Ba4Ru4AsP3 (I4mm)

Ba4Ru4AsP3 was modelled from BaRuP (P4/nmm; itself a constructed crystal) by replacing 25% of the P by As in an ordered pattern.

The geometry is from r2SCAN (500 eV cutoff) under symmetry constraints. Values from the hybrid HSE06, PBEsol and the machine-learned potential PET-OMat-S follow a separate relaxation.

Computing times, on virtual CPUs of a shared AMD EPYC server
Method | k-points | One run
r2SCAN | 6×6×6 | 2.4 min on 1 CPU
PBEsol | 6×6×6 | 2.2 min on 1 CPU
r2SCAN+SOC | 6×6×6 | 1.9 min on 4 CPUs
HSE06 | 6×6×6 | 1.8 min on 12 CPUs
PET-OMat-S | n/a | 1.1 s on 1 CPU
One run is the wall time to compute the 12-atom cell from scratch, at fixed geometry with those k-points, plus any analysis of its bands, orbitals and charges, which differs between methods.

The formation energy's elemental references include orthorhombic P. HSE06 tends to make a metal's bands too wide and its moments too large, so a GGA is often nearer to measurement. The density of states is a broadened average over interpolated bands, and can be 20% or more from the value at the Fermi level itself.

data_Ba4Ru4AsP3
_symmetry_space_group_name_H-M 'I4mm'
_symmetry_Int_Tables_number 107
_cell_length_a 5.786
_cell_length_b 5.786
_cell_length_c 19.991
_cell_angle_alpha 90
_cell_angle_beta 90
_cell_angle_gamma 90
loop_
_atom_site_label
_atom_site_fract_x
_atom_site_fract_y
_atom_site_fract_z
As1 0 0 0.1866
P1 0 0 0.6939
P2 0 0.5 0.3074
Ru1 0.2528 0.2528 0.2514
Ba1 0 0 0.8924
Ba2 0 0 0.3916
Ba3 0 0.5 0.1076

Property | r2SCAN | HSE06 | PBEsol | PET-OMat-S
Formation energy (eV/atom) | −0.935 | −0.974 | −0.851 | −0.798
Volume per atom (Å³) | 27.89 | 27.57 | 26.59 | 28.33
Bulk modulus (GPa) | 37 | n/a | 36 | n/a
Density of states within 0.4 eV of E_F (states/eV per atom) | 0.57 | 0.45 | 0.65 | n/a
Shear modulus (GPa) | 20 | n/a | 21 | n/a

It has no band gap in r2SCAN, and the states at the Fermi level are mainly Ru d, Ba s and Ba d. It has none in HSE06 either.

At 0 K, PBEsol finds no imaginary vibration at the zone centre, though PET-OMat-S finds almost no stiffness against one strain.